Relaxed structures from a DFT study of an N vacancy near the interface of Al2O3 on GaN(0001)

They can include metastable forms and reference structures, such as a clean host or a free molecule. Learned potentials proposed many of the starting structures, and made any amorphous part.

A reaction's end (Al52Ga75H5N74O79, charge +2), relaxed in r2SCAN:
285
Lattice="11.4785 0 0 -0.4415 11.47 0 -0.3313 -0.3754 23.6772" pbc="T T T"
N 7.858 5.497 0.042
N 0.796 10.086 0.046
N 8.736 2.458 0.116
N 2.524 4.005 0.068
N 10.951 4.784 0.14
N 6.537 0.171 0.235
N 0.334 1.687 0.193
N 4.749 6.265 0.18
N 6.961 8.555 0.157
N 3.901 9.36 0.197
N 1.682 7.059 0.261
N 10.043 7.833 0.301
N 9.156 10.893 0.291
Ga 5.159 1.482 0.668
Ga 2.157 2.196 0.692
Ga 7.351 3.738 0.676
Ga 4.31 4.463 0.743
Ga 2.545 10.627 0.745
Ga 10.471 3.003 0.772
Ga 1.227 5.238 0.801
Ga 9.57 6.004 0.806
Ga 6.556 6.751 0.774
Ga 3.479 7.57 0.824
Ga 0.341 8.355 0.836
Ga 5.667 9.828 0.827
Ga 10.967 11.337 0.8
Ga 8.296 0.732 0.852
Ga 8.681 9.088 0.887
N 5.184 1.437 2.665
N 2.11 2.197 2.67
N 10.498 2.964 2.726
N 7.394 3.725 2.68
N 4.307 4.483 2.713
N 6.531 6.784 2.738
N 2.54 10.619 2.714
N 10.952 11.371 2.746
N 8.285 0.688 2.783
N 1.226 5.257 2.752
N 9.607 6.011 2.759
N 3.436 7.558 2.768
N 0.351 8.325 2.779
N 8.719 9.088 2.813
N 5.648 9.851 2.767
Ga 3.432 0.934 3.334
Ga 5.64 3.208 3.327
Ga 2.551 3.966 3.347
Ga 4.765 6.263 3.347
Ga 6.506 0.181 3.364
Ga 0.353 1.693 3.353
Ga 8.722 2.479 3.369
Ga 10.934 4.741 3.373
Ga 7.835 5.492 3.36
Ga 1.671 7.038 3.385
Ga 10.05 7.798 3.38
Ga 6.954 8.564 3.404
Ga 3.871 9.357 3.363
Ga 0.795 10.111 3.392
Ga 9.175 10.881 3.395
N 6.516 0.172 5.322
N 3.423 0.927 5.304
N 0.346 1.684 5.32
N 8.734 2.458 5.333
N 5.642 3.213 5.297
N 2.543 3.966 5.318
N 10.931 4.734 5.338
N 7.843 5.504 5.321
N 4.763 6.276 5.314
N 10.051 7.795 5.343
N 3.87 9.351 5.327
N 0.783 10.1 5.346
N 1.662 7.03 5.361
N 6.962 8.577 5.356
N 9.18 10.87 5.351
Ga 5.186 1.437 5.942
Ga 4.318 4.485 5.917
Ga 1.215 5.224 5.934
Ga 6.533 6.785 5.949
Ga 3.451 7.561 5.907
Ga 0.325 8.323 5.941
Ga 11.383 -0.092 5.979
Ga 8.284 0.67 5.961
Ga 2.102 2.185 5.966
Ga 10.5 2.946 5.969
Ga 7.402 3.724 5.952
Ga 9.602 6.009 5.956
Ga 8.738 9.084 5.971
Ga 5.639 9.864 5.958
Ga 2.546 10.623 5.959
N -0.078 -0.116 7.944
N 8.289 0.65 7.924
N 5.174 1.436 7.897
N 2.093 2.187 7.94
N 10.513 2.934 7.939
N 7.408 3.723 7.913
N 4.312 4.5 7.873
N 1.202 5.225 7.949
N 9.599 6.002 7.918
N 6.537 6.804 7.907
N 3.435 7.563 7.901
N 0.331 8.303 7.941
N 8.763 9.073 7.934
N 5.633 9.87 7.919
N 2.535 10.615 7.918
Ga 1.671 7.023 8.304
Ga 8.732 2.432 8.539
Ga 5.631 3.214 8.504
Ga 2.577 3.961 8.528
Ga 4.774 6.279 8.48
Ga 6.976 8.606 8.525
Ga 3.868 9.364 8.526
Ga 6.509 0.195 8.565
Ga 3.427 0.92 8.569
Ga 0.34 1.649 8.613
Ga 10.881 4.722 8.57
Ga 7.833 5.509 8.556
Ga 10.041 7.762 8.572
Ga 0.796 10.087 8.584
Ga 9.191 10.864 8.577
N 5.614 3.238 10.44
N 4.765 6.315 10.415
N 6.477 0.253 10.526
N 3.392 0.915 10.533
N 8.74 2.436 10.482
N 2.582 4.014 10.495
N 7.803 5.518 10.532
N 7.002 8.656 10.468
N 3.853 9.371 10.475
N 9.223 10.863 10.529
N 0.337 1.593 10.609
N 10.869 4.727 10.552
N 10.107 7.715 10.551
N 0.823 9.955 10.559
Ga 7.384 3.693 11.046
Ga 1.195 5.244 10.995
Ga 0.458 8.104 11.038
Ga 10.475 2.89 11.145
Ga 4.372 4.544 11.074
Ga 6.526 6.863 11.092
Ga 3.601 7.625 11.129
Ga 8.8 9.095 11.106
Ga 5.656 9.932 11.094
Ga 8.285 0.656 11.192
Ga 5.121 1.517 11.194
Ga 2.101 2.204 11.152
Ga 2.537 10.607 11.205
Ga 9.525 5.989 11.284
Ga -0.511 11.221 11.303
H 8.328 0.579 12.726
O 1.108 4.964 12.825
O 7.307 3.325 12.864
O 4.829 4.795 12.895
O 6.576 7.393 12.855
O 3.857 7.509 12.925
O 9.086 8.955 12.941
O 5.285 10.018 12.891
O 4.674 1.99 12.98
O 1.839 2.372 12.982
O 10.404 2.966 13.083
O 9.086 6.155 13.146
O -0.272 10.677 13.112
O 2.514 10.745 13.084
O 0.565 7.791 13.164
H 1.176 8.463 13.536
Al 8.136 7.666 13.698
Al 5.622 3.321 13.758
Al 0.551 3.472 13.768
Al 8.725 2.91 13.895
Al 4.103 6.045 13.933
Al 5.303 8.429 13.851
Al 0.938 6.218 14.022
Al 4.108 10.933 13.996
Al 10.418 9.327 14.187
Al 1.12 11.121 14.325
Al 2.974 2.346 14.385
O 8.656 1.351 14.771
O 2.517 6.116 14.782
O -0.251 5.205 14.871
Al 9.383 5.753 14.94
O 6.963 8.659 14.862
O 5.561 0.508 15.01
O 4.155 3.617 14.978
O 4.259 9.452 15.005
O 3.113 0.67 15.129
O 5.101 6.887 15.077
O 9.663 7.69 15.093
O 0.438 0.738 15.234
O 6.67 3.002 15.225
O 8.965 4.053 15.16
O 0.673 9.528 15.176
O 1.462 3.069 15.276
O 9.383 10.332 15.282
Al 10.152 0.583 15.424
Al 7.035 1.207 15.618
O 7.555 5.995 15.638
Al 7.907 9.686 15.987
Al 6.508 7.345 16.154
Al 7.459 4.264 16.274
Al 4.53 0.862 16.518
Al 2.506 6.528 16.508
Al 0.701 2.05 16.638
O 7.22 11.133 16.601
Al 4.332 3.966 16.721
Al -0.096 5.186 16.684
O 0.77 6.715 16.739
Al 4.104 9.206 16.704
O 10.36 1.628 16.809
O 2.656 8.238 16.818
O 9.762 5.872 16.933
Al 0.949 8.921 16.861
Al 9.586 7.646 17.056
O 7.944 8.298 17.092
O 6.154 1.499 17.226
O 3.8 2.369 17.261
O 5.914 4.558 17.347
O 3.201 5.208 17.419
O 5.344 8.078 17.371
O 10.725 8.94 17.424
O 0.22 3.682 17.488
O 4.01 10.795 17.488
O 8.51 3.876 17.754
Al 9.498 2.484 18.047
Al 7.115 0.408 18.12
O 1.54 1.409 18.118
O 1.527 9.811 18.43
Al 9.053 5.393 18.709
O 8.496 1.202 18.763
Al 3.295 2.317 18.967
O 9.671 7.226 18.99
Al 5.074 7.693 19.088
Al 10.287 9.365 19.112
Al 1.555 -0.038 19.17
Al 5.885 4.649 19.192
O 5.913 10.82 19.291
O -0.62 11.07 19.283
Al 0.333 3.512 19.37
O 2.162 3.679 19.402
O 10.717 4.995 19.397
Al 2.926 5.333 19.394
O 4.642 6.022 19.408
O 1.649 6.651 19.408
O 3.742 8.829 19.422
O 8.692 10.151 19.365
Al 4.106 10.664 19.402
O 10.566 2.253 19.459
O 3.395 0.597 19.601
Al 1.934 8.457 19.647
Al 9.881 0.542 19.692
O 4.816 3.27 19.652
O 7.527 5.217 19.704
Al -0.22 6.688 19.834
O 6.505 8.115 19.946
Al 7.127 9.706 19.884
O 0.096 8.514 20.074
O 1.584 -0.298 21.124
O 6.735 2.087 21.334
O 0.523 3.65 21.302
O 3.034 5.168 21.309
O 3.973 10.62 21.341
O 9.343 0.652 21.417
O 3.409 2.288 21.549
Al 5.24 2.938 21.549
O 5.796 4.774 21.53
O 2.031 8.633 21.469
O 8.96 3.865 21.58
O 10.764 6.317 21.558
Al 3.156 0.459 21.681
Al 7.594 5.137 21.655
O 8.016 6.925 21.731
O 4.829 7.646 21.741
O 7.252 9.77 21.651
Al 2.232 3.651 21.843
O 10.031 9.271 21.753
Al 0.476 9.591 21.777
Al 8.344 2.143 21.908
Al 10.6 4.52 21.943
Al 6.631 8.08 21.896
Al 4.476 5.902 21.998
Al 3.655 8.998 22.02
Al 8.774 10.493 22.149
Al 9.62 7.534 22.154
H -0.024 1.289 22.849
H 6.244 -0.236 22.891
H 1.354 6.712 22.918
N 5.261 2.863 23.649
N 3.088 0.51 23.653

A reaction's end (Al52Ga75H5N74O79, charge +2), relaxed in r2SCAN:
285
Lattice="11.4785 0 0 -0.4415 11.47 0 -0.3313 -0.3754 23.6772" pbc="T T T"
N 7.859 5.498 0.044
N 0.794 10.089 0.045
N 8.738 2.459 0.115
N 2.525 4.007 0.084
N 10.952 4.787 0.133
N 6.538 0.174 0.235
N 0.335 1.689 0.193
N 4.748 6.266 0.173
N 6.961 8.555 0.157
N 3.904 9.366 0.197
N 1.683 7.063 0.261
N 10.044 7.834 0.301
N 9.155 10.891 0.292
Ga 5.159 1.486 0.669
Ga 2.157 2.195 0.695
Ga 7.353 3.739 0.672
Ga 4.313 4.468 0.746
Ga 2.545 10.63 0.742
Ga 8.298 0.735 0.849
Ga 10.472 3.008 0.765
Ga 1.224 5.243 0.8
Ga 9.572 6.004 0.8
Ga 6.555 6.752 0.77
Ga 3.482 7.574 0.817
Ga 0.342 8.359 0.833
Ga 5.67 9.83 0.824
Ga 10.965 11.339 0.796
Ga 8.681 9.087 0.883
N 5.184 1.442 2.668
N 2.11 2.201 2.673
N 10.499 2.97 2.722
N 7.394 3.729 2.68
N 4.307 4.489 2.716
N 6.529 6.788 2.737
N 2.539 10.625 2.715
N 10.951 11.377 2.747
N 8.284 0.693 2.782
N 1.226 5.263 2.752
N 9.607 6.014 2.755
N 3.436 7.563 2.765
N 0.352 8.331 2.78
N 8.718 9.093 2.811
N 5.648 9.857 2.767
Ga 3.432 0.94 3.334
Ga 0.352 1.702 3.349
Ga 5.64 3.214 3.326
Ga 2.551 3.971 3.344
Ga 4.765 6.27 3.346
Ga 6.505 0.188 3.362
Ga 8.723 2.485 3.364
Ga 10.933 4.747 3.369
Ga 7.836 5.497 3.354
Ga 1.673 7.043 3.38
Ga 10.048 7.801 3.372
Ga 6.953 8.569 3.4
Ga 3.871 9.362 3.358
Ga 0.794 10.118 3.389
Ga 9.173 10.886 3.388
N 6.514 0.181 5.322
N 3.421 0.936 5.307
N 0.346 1.697 5.32
N 8.736 2.466 5.331
N 5.64 3.221 5.298
N 2.543 3.972 5.316
N 10.93 4.742 5.335
N 7.843 5.512 5.316
N 4.761 6.284 5.314
N 10.047 7.801 5.333
N 3.869 9.359 5.326
N 9.177 10.878 5.349
N 1.664 7.036 5.358
N 6.963 8.585 5.354
N 0.781 10.11 5.352
Ga 5.184 1.446 5.943
Ga 7.402 3.733 5.944
Ga 4.315 4.493 5.916
Ga 1.215 5.229 5.929
Ga 6.532 6.791 5.943
Ga 3.451 7.57 5.906
Ga 0.32 8.322 5.923
Ga 11.377 -0.074 5.961
Ga 8.282 0.681 5.955
Ga 2.102 2.196 5.969
Ga 10.5 2.959 5.971
Ga 9.601 6.017 5.954
Ga 8.739 9.089 5.965
Ga 5.639 9.871 5.951
Ga 2.55 10.633 5.955
N -0.093 -0.083 7.943
N 8.289 0.664 7.922
N 5.167 1.444 7.901
N 2.092 2.201 7.948
N 10.515 2.95 7.945
N 7.409 3.732 7.903
N 4.307 4.511 7.871
N 1.203 5.232 7.94
N 9.601 6.014 7.914
N 6.537 6.811 7.9
N 3.433 7.577 7.905
N 0.327 8.307 7.921
N 8.77 9.084 7.931
N 5.634 9.878 7.913
N 2.528 10.626 7.927
Ga 1.667 7.025 8.29
Ga 8.731 2.449 8.536
Ga 5.631 3.229 8.497
Ga 2.576 3.977 8.546
Ga 7.835 5.517 8.549
Ga 4.775 6.287 8.481
Ga 6.981 8.61 8.512
Ga 3.877 9.375 8.528
Ga 0.757 10.104 8.489
Ga 6.508 0.204 8.553
Ga 3.419 0.936 8.583
Ga 0.344 1.678 8.62
Ga 10.885 4.742 8.579
Ga 10.049 7.769 8.585
Ga 9.182 10.875 8.566
H 1.749 9.153 10.099
N 5.621 3.255 10.425
N 4.776 6.32 10.411
N 6.484 0.249 10.511
N 3.387 0.948 10.55
N 8.748 2.451 10.479
N 2.577 4.039 10.509
N 7.804 5.52 10.517
N 10.076 7.716 10.547
N 7.011 8.66 10.45
N 3.859 9.375 10.491
N 1.015 9.738 10.52
N 9.241 10.868 10.523
N 0.352 1.63 10.635
N 10.887 4.76 10.553
Ga 1.224 5.338 11.017
Ga 7.383 3.708 11.051
Ga 4.375 4.552 11.083
Ga 6.533 6.863 11.083
Ga 8.792 9.094 11.11
Ga 5.678 9.921 11.081
Ga 8.27 0.68 11.179
Ga 5.151 1.535 11.183
Ga 2.124 2.26 11.22
Ga 10.473 2.956 11.151
Ga 3.602 7.607 11.15
Ga 9.512 5.987 11.294
Ga 2.614 10.673 11.289
Ga 11.276 -0.058 11.411
Ga 0.31 8.055 11.35
H 8.363 0.567 12.708
O 1.104 5.045 12.839
O 6.599 7.39 12.837
O 4.777 1.958 12.946
O 7.317 3.348 12.867
O 4.802 4.788 12.905
O 3.883 7.496 12.931
O 9.107 8.949 12.926
O 5.338 9.982 12.883
O 1.839 2.466 13.046
O -0.178 10.678 13.018
O 10.395 2.999 13.073
O 9.046 6.123 13.143
O 2.586 10.832 13.132
O 0.246 7.822 13.22
Al 8.158 7.666 13.687
Al 5.612 3.314 13.755
Al 0.504 3.595 13.806
Al 8.723 2.905 13.895
Al 5.327 8.374 13.851
Al 4.054 6.032 13.957
Al 0.862 6.348 14.007
Al 4.199 10.881 13.975
Al 10.573 9.181 14.124
Al 1.155 11.162 14.342
Al 2.854 2.418 14.535
O 8.645 1.328 14.739
O -0.281 5.194 14.837
O 2.459 6.172 14.783
Al 9.349 5.729 14.942
O 6.983 8.625 14.857
O 5.532 0.493 15.019
O 4.123 3.637 14.991
O 4.286 9.418 14.999
O 0.394 0.793 15.135
O 5.112 6.856 15.068
O 9.664 7.633 15.103
O 3.032 0.755 15.228
O 6.653 2.986 15.229
O 8.974 4.013 15.188
O 0.696 9.635 15.224
O 9.442 10.258 15.2
Al 10.128 0.516 15.387
O 1.371 3.142 15.356
Al 7.026 1.184 15.606
O 7.543 5.951 15.647
Al 7.968 9.649 15.955
Al 6.52 7.321 16.155
Al 7.46 4.229 16.3
Al 4.502 0.854 16.523
Al 2.436 6.511 16.526
Al 0.631 1.988 16.639
O 7.266 11.107 16.563
Al 4.344 3.982 16.736
Al -0.143 5.081 16.654
Al 4.085 9.17 16.695
O 10.329 1.472 16.837
O 0.737 6.556 16.824
O 2.597 8.236 16.832
O 9.738 5.828 16.949
Al 0.973 9.09 16.892
Al 9.627 7.611 17.051
O 7.975 8.273 17.084
O 6.154 1.45 17.216
O 3.816 2.384 17.277
O 5.924 4.544 17.37
O 3.219 5.222 17.425
O 5.336 8.053 17.363
O 10.758 8.924 17.432
O 0.029 3.573 17.513
O 3.983 10.769 17.47
O 8.507 3.83 17.775
Al 9.552 2.464 18.041
Al 7.148 0.374 18.094
O 1.516 1.383 18.096
O 1.55 9.854 18.469
Al 9.059 5.364 18.707
O 8.498 1.194 18.767
Al 3.31 2.33 18.977
O 9.696 7.221 18.991
Al 5.073 7.682 19.083
Al 10.275 9.33 19.121
Al 1.537 -0.016 19.202
Al 5.892 4.647 19.209
O 5.908 10.8 19.261
O -0.628 11.038 19.311
Al 0.314 3.481 19.395
O 2.139 3.677 19.361
O 10.712 4.972 19.439
Al 2.923 5.327 19.389
O 4.644 6.016 19.429
O 1.664 6.649 19.436
O 3.743 8.821 19.419
O 8.681 10.131 19.359
Al 4.095 10.662 19.379
O 10.568 2.209 19.503
O 3.394 0.611 19.602
Al 9.866 0.514 19.694
O 4.812 3.275 19.668
O 7.535 5.214 19.71
Al 1.939 8.454 19.654
Al -0.202 6.675 19.828
O 6.503 8.1 19.946
Al 7.115 9.694 19.879
O 0.107 8.509 20.08
O 1.582 -0.28 21.139
O 6.73 2.085 21.346
O 0.533 3.633 21.316
O 3.036 5.148 21.309
O 3.975 10.624 21.331
O 9.327 0.636 21.423
O 5.802 4.774 21.533
O 2.036 8.647 21.475
O 3.405 2.292 21.556
Al 5.239 2.94 21.556
O 8.961 3.861 21.585
O 10.779 6.321 21.563
O 7.242 9.764 21.648
Al 3.162 0.463 21.68
Al 7.601 5.135 21.653
O 8.021 6.923 21.735
O 4.827 7.647 21.746
O 10.027 9.267 21.75
Al 0.474 9.596 21.77
Al 8.344 2.136 21.902
Al 2.232 3.647 21.868
Al 10.604 4.522 21.928
Al 6.631 8.073 21.893
Al 4.476 5.9 21.985
Al 3.66 9.005 22.017
Al 8.765 10.483 22.15
Al 9.627 7.531 22.151
H -0.019 1.29 22.849
H 6.243 -0.231 22.891
H 1.349 6.715 22.917
N 3.092 0.513 23.656
N 5.26 2.866 23.654

A reaction's end (Al52Ga75H5N74O79, charge +2), relaxed in r2SCAN:
285
Lattice="11.4785 0 0 -0.4415 11.47 0 -0.3313 -0.3754 23.6772" pbc="T T T"
N 7.861 5.497 0.042
N 0.796 10.087 0.045
N 8.741 2.457 0.114
N 2.526 4.006 0.084
N 10.955 4.785 0.135
N 6.542 0.172 0.234
N 0.339 1.687 0.192
N 4.75 6.265 0.177
N 6.965 8.554 0.155
N 3.906 9.363 0.196
N 1.686 7.062 0.264
N 10.047 7.834 0.301
N 9.157 10.89 0.29
Ga 5.163 1.482 0.669
Ga 2.161 2.193 0.695
Ga 7.357 3.737 0.669
Ga 4.316 4.465 0.745
Ga 2.548 10.628 0.741
Ga 10.476 3.005 0.765
Ga 1.227 5.243 0.802
Ga 9.575 6.004 0.799
Ga 6.56 6.752 0.769
Ga 3.484 7.573 0.821
Ga 0.344 8.358 0.836
Ga 5.673 9.829 0.822
Ga 10.967 11.338 0.795
Ga 8.301 0.733 0.85
Ga 8.684 9.087 0.884
N 5.192 1.437 2.667
N 2.117 2.198 2.673
N 10.507 2.968 2.723
N 7.404 3.726 2.675
N 4.316 4.486 2.715
N 6.541 6.788 2.736
N 2.546 10.623 2.713
N 10.957 11.375 2.744
N 8.292 0.69 2.783
N 1.234 5.264 2.756
N 9.618 6.015 2.754
N 3.443 7.561 2.77
N 0.36 8.33 2.783
N 8.727 9.093 2.812
N 5.655 9.855 2.764
Ga 3.44 0.936 3.336
Ga 5.652 3.209 3.32
Ga 2.559 3.968 3.338
Ga 7.848 5.493 3.349
Ga 4.776 6.266 3.34
Ga 6.514 0.182 3.365
Ga 0.359 1.697 3.351
Ga 8.732 2.481 3.364
Ga 10.941 4.744 3.369
Ga 1.679 7.044 3.387
Ga 10.056 7.802 3.376
Ga 6.961 8.572 3.4
Ga 3.878 9.364 3.359
Ga 0.802 10.12 3.391
Ga 9.184 10.885 3.394
N 6.526 0.171 5.325
N 3.433 0.93 5.308
N 0.355 1.692 5.321
N 8.748 2.461 5.33
N 5.659 3.213 5.289
N 2.555 3.969 5.31
N 10.943 4.74 5.337
N 7.867 5.506 5.309
N 4.783 6.277 5.309
N 10.061 7.805 5.339
N 3.877 9.36 5.325
N 0.793 10.115 5.348
N 1.676 7.04 5.378
N 6.974 8.591 5.353
N 9.192 10.878 5.353
Ga 5.199 1.44 5.939
Ga 7.419 3.73 5.943
Ga 4.333 4.48 5.897
Ga 1.227 5.221 5.92
Ga 6.563 6.791 5.925
Ga 3.48 7.57 5.893
Ga 0.328 8.344 5.934
Ga 11.392 -0.079 5.987
Ga 8.293 0.675 5.96
Ga 2.112 2.19 5.963
Ga 10.511 2.953 5.971
Ga 9.62 6.02 5.956
Ga 8.749 9.094 5.973
Ga 5.642 9.867 5.966
Ga 2.555 10.628 5.972
N 8.294 0.659 7.923
N 5.187 1.44 7.893
N 2.103 2.205 7.938
N 10.527 2.951 7.945
N 7.431 3.735 7.902
N 4.332 4.49 7.85
N 9.632 6.024 7.918
N 6.583 6.808 7.874
N 3.474 7.557 7.902
N 0.352 8.322 7.942
N 8.78 9.086 7.937
N 5.622 9.861 7.932
N 2.541 10.622 7.936
N -0.069 -0.095 7.955
N 1.225 5.234 7.953
Ga 1.694 7.039 8.19
Ga 4.828 6.261 8.408
Ga 8.744 2.441 8.539
Ga 5.658 3.216 8.493
Ga 2.601 3.973 8.523
Ga 7.87 5.517 8.549
Ga 6.989 8.609 8.514
Ga 6.514 0.188 8.56
Ga 3.436 0.939 8.563
Ga 0.355 1.671 8.625
Ga 10.902 4.741 8.57
Ga 10.07 7.784 8.593
Ga 3.855 9.354 8.568
Ga 0.796 10.099 8.609
Ga 9.198 10.88 8.581
N 4.948 6.217 10.338
N 5.653 3.246 10.423
N 6.469 0.219 10.512
N 3.405 0.983 10.525
N 8.751 2.446 10.481
N 2.622 4.036 10.498
N 7.871 5.52 10.52
N 6.992 8.659 10.453
N 3.777 9.354 10.525
N 9.217 10.893 10.533
N 0.356 1.652 10.63
N 10.903 4.767 10.553
H 4.363 6.991 10.61
N 10.102 7.755 10.561
N 0.793 10.048 10.583
Ga 7.412 3.713 11.053
Ga 4.411 4.524 11.092
Ga 1.212 5.151 11.06
Ga 6.614 6.861 11.097
Ga 8.763 9.131 11.115
Ga 5.609 9.888 11.085
Ga 8.265 0.662 11.187
Ga 5.168 1.522 11.179
Ga 2.122 2.238 11.214
Ga 10.472 2.92 11.161
Ga 2.519 10.718 11.2
Ga -0.094 -0.164 11.322
Ga 9.559 6.021 11.314
Ga 2.842 7.923 11.437
Ga 0.248 8.348 11.379
H 8.292 0.605 12.719
O 6.604 7.389 12.847
O 3.893 7.476 12.843
O 4.772 1.961 12.938
O 7.316 3.367 12.871
O 4.796 4.79 12.904
O 1.093 5.073 12.864
O 9.088 8.963 12.931
O 5.315 9.992 12.888
O 1.839 2.503 13.033
O 10.392 3.019 13.081
O -0.244 10.693 13.092
O 2.544 10.812 13.081
O 9.055 6.135 13.15
O 0.22 7.864 13.228
Al 8.159 7.678 13.701
Al 5.611 3.312 13.755
Al 0.495 3.604 13.829
Al 5.32 8.395 13.832
Al 8.716 2.908 13.899
Al 4.037 6.046 13.929
Al 0.822 6.387 14.027
Al 4.147 10.904 13.964
Al 10.55 9.224 14.141
Al 1.126 11.146 14.33
Al 2.855 2.412 14.519
O 8.649 1.332 14.748
O -0.291 5.196 14.845
O 2.447 6.212 14.76
O 6.966 8.639 14.862
O 5.537 0.48 15.012
O 4.12 3.634 14.982
Al 9.334 5.733 14.951
O 5.093 6.876 15.036
O 4.237 9.418 14.976
O 9.641 7.638 15.112
O 3.055 0.735 15.178
O 0.409 0.797 15.172
O 6.651 2.98 15.225
O 8.964 4.019 15.193
O 0.694 9.633 15.247
O 9.428 10.265 15.238
Al 10.137 0.524 15.391
O 1.38 3.139 15.356
Al 7.025 1.178 15.603
O 7.524 5.952 15.647
Al 7.949 9.655 15.971
Al 6.501 7.326 16.142
Al 7.447 4.228 16.299
Al 4.507 0.851 16.511
Al 2.434 6.519 16.513
O 7.249 11.112 16.575
Al 0.63 1.998 16.65
Al 4.33 3.977 16.728
Al -0.151 5.097 16.663
Al 4.071 9.175 16.677
O 10.324 1.488 16.842
O 0.729 6.578 16.792
O 2.593 8.236 16.849
Al 0.964 9.083 16.904
O 9.727 5.836 16.953
Al 9.607 7.62 17.059
O 7.954 8.274 17.091
O 6.144 1.458 17.213
O 3.8 2.375 17.261
O 5.319 8.053 17.348
O 5.91 4.54 17.363
O 3.205 5.222 17.408
O 10.748 8.922 17.445
O 0.043 3.588 17.512
O 3.978 10.77 17.464
O 8.496 3.835 17.776
Al 9.532 2.465 18.046
Al 7.132 0.384 18.099
O 1.515 1.396 18.116
O 1.545 9.856 18.477
Al 9.049 5.368 18.711
O 8.485 1.197 18.773
Al 3.291 2.323 18.962
O 9.684 7.221 18.999
Al 5.066 7.683 19.072
Al 10.271 9.334 19.13
Al 1.534 -0.016 19.212
Al 5.881 4.644 19.203
O 5.899 10.802 19.262
O -0.632 11.043 19.316
Al 0.31 3.485 19.393
O 2.136 3.682 19.36
O 10.706 4.975 19.435
Al 2.917 5.328 19.385
O 4.636 6.015 19.415
O 1.653 6.648 19.427
O 3.74 8.819 19.422
O 8.676 10.135 19.359
Al 4.087 10.659 19.377
O 10.558 2.216 19.499
O 3.391 0.609 19.603
Al 9.86 0.517 19.693
O 4.802 3.27 19.659
O 7.524 5.213 19.709
Al 1.936 8.451 19.655
Al -0.21 6.677 19.831
O 6.496 8.101 19.938
Al 7.109 9.695 19.875
O 0.104 8.508 20.083
O 1.58 -0.282 21.143
O 6.729 2.088 21.342
O 0.53 3.634 21.314
O 3.031 5.152 21.307
O 3.972 10.622 21.331
O 9.324 0.637 21.422
O 5.795 4.772 21.531
O 2.034 8.642 21.476
O 3.403 2.292 21.559
Al 5.235 2.938 21.55
O 8.959 3.862 21.584
O 10.776 6.319 21.565
O 7.239 9.762 21.644
Al 3.162 0.462 21.681
Al 7.595 5.133 21.652
O 8.018 6.922 21.731
O 4.827 7.644 21.746
O 10.024 9.267 21.747
Al 0.474 9.593 21.773
Al 8.343 2.137 21.901
Al 2.231 3.648 21.866
Al 10.603 4.52 21.931
Al 6.629 8.071 21.89
Al 4.472 5.899 21.989
Al 3.659 9.003 22.015
Al 8.762 10.483 22.148
Al 9.623 7.53 22.151
H -0.016 1.289 22.847
H 6.248 -0.232 22.889
H 1.354 6.715 22.92
N 3.095 0.511 23.656
N 5.263 2.863 23.653
